Relaxed surfaces of Ni3MgLi2O8 (P63mc)

Miller indices refer to the conventional cell with roughly a = 5.6 Å, c = 9.4 Å. A slab's termination, or an adsorbate's site, needn't be the most stable one. Unless it was free, the lattice is the bulk crystal's, which may come from another functional.

A (10-10) slab with H added as an adsorbate (1 H, 8 Li, 4 Mg, 12 Ni and 32 O atoms, net moment 1 μB), relaxed in r2SCAN with the first 16 atoms held:
57
Lattice="5.6112 0 0 0 9.4235 0 0 0 24.0389" pbc="T T F"
Li 5.606 5.201 5.848
O 5.604 3.314 6.012
O 2.798 3.35 6.032
Ni 1.379 2.456 6.8
Ni 4.219 2.456 6.8
O 1.306 6.174 6.757
O 4.292 6.174 6.755
O 5.604 1.378 7.321
Mg 2.799 4.99 7.413
Li 2.797 7.518 7.419
O 2.799 1.46 7.524
Ni 5.603 7.027 7.64
O 1.548 3.475 8.265
O 4.049 3.476 8.265
O 1.283 8.146 8.434
O 4.311 8.146 8.434
Mg 5.604 0.257 9.054
Ni 2.798 2.405 9.128
Li 5.604 4.049 9.139
O 5.603 6.148 9.249
O 2.798 6.103 9.254
O 1.472 1.405 9.961
O 4.128 1.406 9.96
Ni 1.382 7.124 9.993
Ni 4.214 7.124 9.994
O 5.603 8.203 10.617
Li 2.8 0.36 10.688
O 2.798 3.312 10.751
Li 2.799 5.093 10.828
O 2.798 8.013 10.796
O 5.604 3.492 10.913
Ni 1.38 2.417 11.547
Ni 4.217 2.417 11.546
O 1.47 6.115 11.59
O 4.128 6.116 11.591
O 2.798 1.404 12.27
O 5.604 1.44 12.291
Ni 2.798 7.127 12.437
Li 5.602 8.716 12.394
Mg 5.604 4.964 12.453
O 1.278 3.434 13.106
O 4.317 3.433 13.106
O 1.542 8.208 13.289
O 4.051 8.213 13.287
Ni 5.603 2.311 13.903
Mg 2.799 0.302 14.026
O 2.797 6.174 14.035
Li 2.797 2.828 14.109
O 5.604 6.026 14.279
O 1.311 1.444 14.782
O 4.286 1.444 14.782
Ni 1.342 7.111 14.785
Ni 4.251 7.109 14.788
Li 5.605 0.395 15.559
O 2.795 8.138 15.584
O 5.604 7.902 15.679
H 2.786 8.184 16.547

A (10-10) slab with H added as an adsorbate (1 H, 8 Li, 4 Mg, 12 Ni and 32 O atoms, net moment 1 μB), relaxed in r2SCAN with the first 16 atoms held:
57
Lattice="5.6112 0 0 0 9.4235 0 0 0 24.0389" pbc="T T F"
Li 5.606 5.201 5.848
O 5.604 3.314 6.012
O 2.798 3.35 6.032
Ni 1.379 2.456 6.8
Ni 4.219 2.456 6.8
O 1.306 6.174 6.757
O 4.292 6.174 6.755
O 5.604 1.378 7.321
Mg 2.799 4.99 7.413
Li 2.797 7.518 7.419
O 2.799 1.46 7.524
Ni 5.603 7.027 7.64
O 1.548 3.475 8.265
O 4.049 3.476 8.265
O 1.283 8.146 8.434
O 4.311 8.146 8.434
Mg 5.603 0.251 9.065
Ni 2.798 2.406 9.137
Li 5.604 4.061 9.149
O 2.798 6.103 9.232
O 5.604 6.139 9.237
O 1.469 1.411 9.986
O 4.127 1.412 9.988
Ni 1.388 7.124 9.977
Ni 4.209 7.125 9.978
O 5.604 8.202 10.623
Li 2.798 0.371 10.725
O 2.798 8.041 10.699
O 2.796 3.306 10.773
Li 2.8 5.096 10.795
O 5.602 3.483 10.936
Ni 1.381 2.412 11.573
Ni 4.211 2.414 11.573
O 1.471 6.106 11.573
O 4.129 6.106 11.574
O 2.796 1.388 12.325
O 5.601 1.439 12.318
Mg 5.605 4.977 12.445
Ni 2.798 7.085 12.444
Li 5.604 8.634 12.431
O 1.29 3.442 13.147
O 4.301 3.446 13.15
O 1.538 8.09 13.363
O 4.058 8.092 13.364
Ni 5.602 2.301 13.929
Li 2.797 2.602 14.038
H 2.831 5.012 14.018
Mg 2.797 0.165 14.159
O 2.803 5.954 14.26
O 5.603 5.985 14.32
O 1.306 1.409 14.782
O 4.289 1.408 14.782
Ni 1.352 7.065 14.839
Ni 4.241 7.065 14.84
O 2.796 7.977 15.577
O 5.604 7.962 15.579
Li 5.605 0.439 15.676

A (10-10) slab with H added as an adsorbate (1 H, 8 Li, 4 Mg, 12 Ni and 32 O atoms, net moment 1 μB), relaxed in r2SCAN with the first 16 atoms held:
57
Lattice="5.6112 0 0 0 9.4235 0 0 0 24.0389" pbc="T T F"
Li 5.606 5.201 5.848
O 5.604 3.314 6.012
O 2.798 3.35 6.032
Ni 1.379 2.456 6.8
Ni 4.219 2.456 6.8
O 1.306 6.174 6.757
O 4.292 6.174 6.755
O 5.604 1.378 7.321
Mg 2.799 4.99 7.413
Li 2.797 7.518 7.419
O 2.799 1.46 7.524
Ni 5.603 7.027 7.64
O 1.548 3.475 8.265
O 4.049 3.476 8.265
O 1.283 8.146 8.434
O 4.311 8.146 8.434
Mg 5.604 0.26 9.055
Ni 2.798 2.4 9.13
Li 5.604 4.045 9.136
O 5.603 6.158 9.221
O 2.798 6.101 9.254
O 1.476 1.396 9.972
O 4.124 1.397 9.971
Ni 1.382 7.125 9.985
Ni 4.214 7.125 9.986
O 5.603 8.203 10.611
Li 2.801 0.368 10.746
O 2.798 3.308 10.749
Li 2.798 5.086 10.844
O 2.798 8.016 10.782
O 5.604 3.493 10.911
Ni 1.382 2.418 11.551
Ni 4.214 2.418 11.551
O 1.465 6.118 11.582
O 4.131 6.119 11.584
O 2.798 1.414 12.295
O 5.604 1.452 12.311
Ni 2.797 7.137 12.415
Li 5.6 8.706 12.388
Mg 5.603 4.967 12.472
O 1.28 3.436 13.108
O 4.316 3.436 13.109
O 1.544 8.217 13.272
O 4.048 8.222 13.266
Ni 5.603 2.309 13.894
O 2.79 6.153 13.986
Mg 2.8 0.243 14.092
Li 2.798 2.762 14.08
O 5.603 6.059 14.265
O 1.313 1.446 14.778
O 4.285 1.448 14.781
Ni 1.402 7.092 14.771
Ni 4.186 7.087 14.779
Li 5.605 0.506 15.637
O 2.793 7.958 15.575
O 5.603 7.997 15.764
H 0 7.626 16.656

A (10-10) slab with H added as an adsorbate (1 H, 8 Li, 4 Mg, 12 Ni and 32 O atoms, net moment 1 μB), relaxed in r2SCAN with the first 16 atoms held:
57
Lattice="5.6112 0 0 0 9.4235 0 0 0 24.0389" pbc="T T F"
Li 5.606 5.201 5.848
O 5.604 3.314 6.012
O 2.798 3.35 6.032
Ni 1.379 2.456 6.8
Ni 4.219 2.456 6.8
O 1.306 6.174 6.757
O 4.292 6.174 6.755
O 5.604 1.378 7.321
Mg 2.799 4.99 7.413
Li 2.797 7.518 7.419
O 2.799 1.46 7.524
Ni 5.603 7.027 7.64
O 1.548 3.475 8.265
O 4.049 3.476 8.265
O 1.283 8.146 8.434
O 4.311 8.146 8.434
Mg 5.604 0.269 9.062
Ni 2.801 2.398 9.138
Li 5.604 4.019 9.137
O 2.795 6.108 9.241
O 5.601 6.157 9.22
O 1.483 1.391 9.974
O 4.124 1.398 9.974
Ni 1.379 7.124 9.978
Ni 4.211 7.124 9.978
O 5.6 8.194 10.613
Li 2.807 0.375 10.747
O 2.801 3.301 10.764
Li 2.792 5.073 10.809
O 2.794 8.017 10.78
O 5.602 3.474 10.916
Ni 1.372 2.401 11.556
Ni 4.232 2.399 11.574
O 1.473 6.113 11.572
O 4.114 6.114 11.572
O 2.81 1.397 12.331
O 5.608 1.4 12.268
Ni 2.792 7.122 12.4
Li 5.599 8.8 12.36
Mg 5.585 4.979 12.469
O 4.342 3.426 13.145
O 1.277 3.471 13.076
O 1.531 8.197 13.27
O 4.049 8.214 13.272
Ni 0.073 2.429 13.986
Li 2.745 2.839 13.953
O 2.801 6.183 14.011
Mg 2.77 0.28 14.098
O 5.595 6.093 14.218
Ni 1.375 7.167 14.731
Ni 4.216 7.182 14.73
O 1.43 1.571 14.862
O 4.325 1.41 14.971
O 5.609 8.026 15.529
O 2.787 8.076 15.498
Li 0.221 0.442 15.668
H 3.951 1.907 15.708

A (10-10) slab (8 Li, 4 Mg, 12 Ni and 32 O atoms), relaxed in r2SCAN with the first 16 atoms held:
56
Lattice="5.6112 0 0 0 9.4235 0 0 0 24.0389" pbc="T T F"
Li 5.606 5.201 5.848
O 5.604 3.314 6.012
O 2.798 3.35 6.032
Ni 1.379 2.456 6.8
Ni 4.219 2.456 6.8
O 1.306 6.174 6.757
O 4.292 6.174 6.755
O 5.604 1.378 7.321
Mg 2.799 4.99 7.413
Li 2.797 7.518 7.419
O 2.799 1.46 7.524
Ni 5.603 7.027 7.64
O 1.548 3.475 8.265
O 4.049 3.476 8.265
O 1.283 8.146 8.434
O 4.311 8.146 8.434
Mg 5.603 0.261 9.055
Ni 2.798 2.398 9.131
Li 5.604 4.033 9.141
O 2.798 6.105 9.244
O 5.604 6.159 9.221
O 1.473 1.395 9.969
O 4.126 1.395 9.969
Ni 1.382 7.123 9.983
Ni 4.214 7.123 9.984
O 5.603 8.2 10.621
Li 2.799 0.364 10.721
O 2.798 3.299 10.755
Li 2.8 5.076 10.82
O 2.798 8.011 10.785
O 5.603 3.488 10.919
Ni 1.382 2.411 11.558
Ni 4.214 2.411 11.557
O 1.473 6.107 11.571
O 4.126 6.107 11.572
O 2.798 1.393 12.295
O 5.603 1.447 12.32
Ni 2.798 7.111 12.409
Li 5.605 8.746 12.398
Mg 5.604 4.973 12.486
O 1.284 3.435 13.106
O 4.311 3.434 13.106
O 1.548 8.188 13.275
O 4.05 8.189 13.275
Ni 5.603 2.315 13.901
O 2.799 6.173 14.016
Mg 2.799 0.281 14.126
Li 2.797 2.811 14.126
O 5.605 6.089 14.221
Ni 1.378 7.169 14.74
Ni 4.22 7.169 14.739
O 1.306 1.463 14.785
O 4.292 1.463 14.786
O 5.604 8.028 15.527
O 2.799 8.063 15.507
Li 5.606 0.489 15.694
